Relaxed structures from a DFT study of CH3C(CH)N adsorbed on Al/Ni-terminated NiAl(110)

They can include metastable forms and reference structures, such as a clean host or a free molecule. Learned potentials proposed many of the starting structures, and made any amorphous part.

A slab (Al32C3H4NNi32), relaxed in rev-vdW-DF2 with the first 32 atoms held:
72
Lattice="9.9787 0 0 -3.3262 9.408 0 0 0 22.5" pbc="T T F"
Ni 0 0 6
Al 2.495 0 6
Ni 4.989 0 6
Al 7.484 0 6
Al -0.832 2.352 6
Ni 1.663 2.352 6
Al 4.158 2.352 6
Ni 6.652 2.352 6
Ni -1.663 4.704 6
Al 0.832 4.704 6
Ni 3.326 4.704 6
Al 5.821 4.704 6
Al -2.495 7.056 6
Ni 0 7.056 6
Al 2.495 7.056 6
Ni 4.989 7.056 6
Al 0.832 1.176 8.037
Ni 3.326 1.176 8.037
Al 5.821 1.176 8.037
Ni 8.316 1.176 8.037
Ni 0 3.528 8.037
Al 2.495 3.528 8.037
Ni 4.989 3.528 8.037
Al 7.484 3.528 8.037
Al -0.832 5.88 8.037
Ni 1.663 5.88 8.037
Al 4.158 5.88 8.037
Ni 6.653 5.88 8.037
Ni -1.663 8.232 8.037
Al 0.832 8.232 8.037
Ni 3.326 8.232 8.037
Al 5.821 8.232 8.037
Al 7.486 0.001 10.04
Al 4.181 2.337 10.048
Ni 3.317 4.692 10.04
Al 5.815 4.703 10.029
Ni 8.291 4.719 10.024
Ni 4.972 7.071 10.016
Al 7.481 7.062 10.037
Ni -3.321 9.399 10.007
Al -0.814 9.401 10.038
Ni 1.682 9.4 10.033
Al -0.818 2.371 10.095
Ni 1.658 2.369 10.074
Ni 6.687 2.37 10.067
Al 0.826 4.7 10.072
Ni 0.015 7.015 10.067
Al 2.487 7.037 10.088
Ni 6.574 5.912 11.899
Ni 3.382 1.123 11.97
Ni 8.316 1.121 11.962
Ni 5.034 3.533 11.973
Ni -1.635 8.228 11.96
Ni 3.357 8.248 11.981
Al 0.878 1.066 12.133
Ni 0.214 3.35 12.115
Al 2.628 3.468 12.133
Ni 1.631 5.838 12.108
Al -0.889 5.944 12.149
Al 4.155 5.889 12.139
Al 5.854 1.174 12.189
Al 0.867 8.206 12.168
Al 5.835 8.225 12.164
Al 7.483 3.539 12.266
N -1.114 4.42 13.269
C 1.267 4.562 13.591
C -0.012 4.072 14.026
H 2.057 4.296 14.321
H 9.031 2.46 15.091
C -0.21 3.257 15.271
H 0.73 2.809 15.618
H -0.608 3.904 16.07

A slab (Al32C3H4NNi32), relaxed in rev-vdW-DF2 with the first 32 atoms held:
72
Lattice="9.9787 0 0 -3.3262 9.408 0 0 0 22.5" pbc="T T F"
Ni 0 0 6
Al 2.495 0 6
Ni 4.989 0 6
Al 7.484 0 6
Al -0.832 2.352 6
Ni 1.663 2.352 6
Al 4.158 2.352 6
Ni 6.652 2.352 6
Ni -1.663 4.704 6
Al 0.832 4.704 6
Ni 3.326 4.704 6
Al 5.821 4.704 6
Al -2.495 7.056 6
Ni 0 7.056 6
Al 2.495 7.056 6
Ni 4.989 7.056 6
Al 0.832 1.176 8.037
Ni 3.326 1.176 8.037
Al 5.821 1.176 8.037
Ni 8.316 1.176 8.037
Ni 0 3.528 8.037
Al 2.495 3.528 8.037
Ni 4.989 3.528 8.037
Al 7.484 3.528 8.037
Al -0.832 5.88 8.037
Ni 1.663 5.88 8.037
Al 4.158 5.88 8.037
Ni 6.653 5.88 8.037
Ni -1.663 8.232 8.037
Al 0.832 8.232 8.037
Ni 3.326 8.232 8.037
Al 5.821 8.232 8.037
Ni 4.989 0.004 10.023
Al 7.479 0.006 10.041
Ni 9.961 0.003 10.002
Al 4.175 2.351 10.049
Ni 6.65 2.364 10.027
Al 5.817 4.71 10.024
Ni 4.982 7.061 10.007
Al 7.467 7.058 10.044
Al -0.838 9.404 10.007
Al -0.831 2.356 10.055
Ni 1.688 2.381 10.075
Ni -1.638 4.724 10.081
Al 0.827 4.713 10.103
Ni 3.278 4.699 10.116
Ni -0.032 7.024 10.072
Al 2.48 7.052 10.076
Ni 3.33 1.085 11.945
Ni -1.692 8.277 11.907
Ni 8.305 1.153 11.976
Ni -0.066 3.485 12.034
Ni 5.068 3.545 11.959
Ni 6.629 5.874 11.959
Ni 3.364 8.267 11.971
Al 0.815 1.142 12.115
Al 4.218 5.904 12.119
Al 0.835 8.231 12.107
Al 5.823 1.175 12.169
Al 2.691 3.361 12.219
Al 7.494 3.516 12.171
Ni 1.75 5.982 12.167
Al 5.827 8.231 12.155
Al -0.96 5.928 12.299
N 1.342 4.183 13.182
C 0.364 6.264 13.759
C 1.302 5.236 14.054
H 0.334 7.105 14.466
H 3.176 4.749 15.007
C 2.222 5.242 15.244
H 2.413 6.263 15.599
H 1.749 4.672 16.06

A slab (Al32C3H4NNi32), relaxed in rev-vdW-DF2 with the first 32 atoms held:
72
Lattice="9.9787 0 0 -3.3262 9.408 0 0 0 22.5" pbc="T T F"
Ni 0 0 6
Al 2.495 0 6
Ni 4.989 0 6
Al 7.484 0 6
Al -0.832 2.352 6
Ni 1.663 2.352 6
Al 4.158 2.352 6
Ni 6.652 2.352 6
Ni -1.663 4.704 6
Al 0.832 4.704 6
Ni 3.326 4.704 6
Al 5.821 4.704 6
Al -2.495 7.056 6
Ni 0 7.056 6
Al 2.495 7.056 6
Ni 4.989 7.056 6
Al 0.832 1.176 8.037
Ni 3.326 1.176 8.037
Al 5.821 1.176 8.037
Ni 8.316 1.176 8.037
Ni 0 3.528 8.037
Al 2.495 3.528 8.037
Ni 4.989 3.528 8.037
Al 7.484 3.528 8.037
Al -0.832 5.88 8.037
Ni 1.663 5.88 8.037
Al 4.158 5.88 8.037
Ni 6.653 5.88 8.037
Ni -1.663 8.232 8.037
Al 0.832 8.232 8.037
Ni 3.326 8.232 8.037
Al 5.821 8.232 8.037
Ni 1.638 2.356 10.039
Al 4.132 2.357 10.032
Ni 3.304 4.712 10.027
Al 5.793 4.718 10.023
Al -2.483 7.071 10.023
Ni 0.005 7.064 10.019
Al 2.491 7.064 10.047
Ni 4.996 7.06 10.013
Al -0.823 9.405 10.035
Ni 5.017 0.039 10.085
Al 7.477 0.011 10.055
Ni 9.951 0.034 10.067
Ni 6.624 2.346 10.08
Al 9.124 2.362 10.095
Al 0.806 4.688 10.105
Ni 8.291 4.684 10.068
Ni 4.906 3.554 11.926
Ni 6.662 5.919 11.933
Ni 3.326 1.181 11.969
Ni 1.672 5.922 11.984
Ni -1.633 8.221 11.967
Ni 3.334 8.196 11.962
Ni 8.389 0.968 12.092
Al 0.923 1.132 12.101
Al 7.313 3.643 12.112
Al -0.814 5.907 12.126
Al 5.87 8.153 12.127
Ni 0.057 3.489 12.153
Al 2.481 3.545 12.171
Al 4.156 5.887 12.157
Al 0.836 8.243 12.159
Al 5.735 1.255 12.308
N 8.542 2.77 13.196
C 7.105 0.917 13.738
C 8.259 1.718 14.026
H 6.967 0.07 14.424
H 0.218 1.736 14.976
C 9.159 1.451 15.203
H 9.125 0.4 15.518
H 8.827 2.077 16.049

A slab (Al32C3H4NNi32), relaxed in rev-vdW-DF2 with the first 32 atoms held:
72
Lattice="9.9787 0 0 -3.3262 9.408 0 0 0 22.5" pbc="T T F"
Ni 0 0 6
Al 2.495 0 6
Ni 4.989 0 6
Al 7.484 0 6
Al -0.832 2.352 6
Ni 1.663 2.352 6
Al 4.158 2.352 6
Ni 6.652 2.352 6
Ni -1.663 4.704 6
Al 0.832 4.704 6
Ni 3.326 4.704 6
Al 5.821 4.704 6
Al -2.495 7.056 6
Ni 0 7.056 6
Al 2.495 7.056 6
Ni 4.989 7.056 6
Al 0.832 1.176 8.037
Ni 3.326 1.176 8.037
Al 5.821 1.176 8.037
Ni 8.316 1.176 8.037
Ni 0 3.528 8.037
Al 2.495 3.528 8.037
Ni 4.989 3.528 8.037
Al 7.484 3.528 8.037
Al -0.832 5.88 8.037
Ni 1.663 5.88 8.037
Al 4.158 5.88 8.037
Ni 6.653 5.88 8.037
Ni -1.663 8.232 8.037
Al 0.832 8.232 8.037
Ni 3.326 8.232 8.037
Al 5.821 8.232 8.037
Al 4.145 2.346 10.04
Ni 6.645 2.338 10.041
Al 9.143 2.346 10.038
Ni 1.646 2.352 10.024
Al 0.828 4.719 10.037
Ni -0.001 7.075 10.026
Ni -3.31 9.399 10.023
Al -0.833 9.405 10.034
Al 4.161 9.399 10.041
Ni 5.002 0.042 10.078
Ni 3.338 4.7 10.057
Al 5.825 4.711 10.059
Ni 8.294 4.692 10.065
Ni 5.011 7.04 10.076
Al 7.475 7.042 10.092
Al 2.49 7.072 10.055
Ni 8.35 1.138 11.926
Ni 3.279 1.157 11.945
Ni -0.02 3.551 11.943
Ni 4.815 3.594 11.942
Ni 1.627 5.915 11.982
Ni -1.647 8.27 11.98
Ni 3.317 8.264 11.994
Al 2.411 3.551 12.143
Al -0.831 5.92 12.118
Ni 6.562 5.86 12.112
Al 0.815 1.194 12.171
Al 7.525 3.52 12.174
Al 4.08 5.935 12.165
Al 5.827 8.243 12.171
Al 0.824 8.258 12.191
Al 5.837 1.158 12.324
N 5.971 2.782 13.255
C 6.917 4.909 13.805
C 6.501 3.636 14.216
H 7.453 5.48 14.574
H 7.416 2.184 15.5
C 6.753 3.062 15.579
H 5.801 2.71 16.009
H 7.207 3.797 16.255
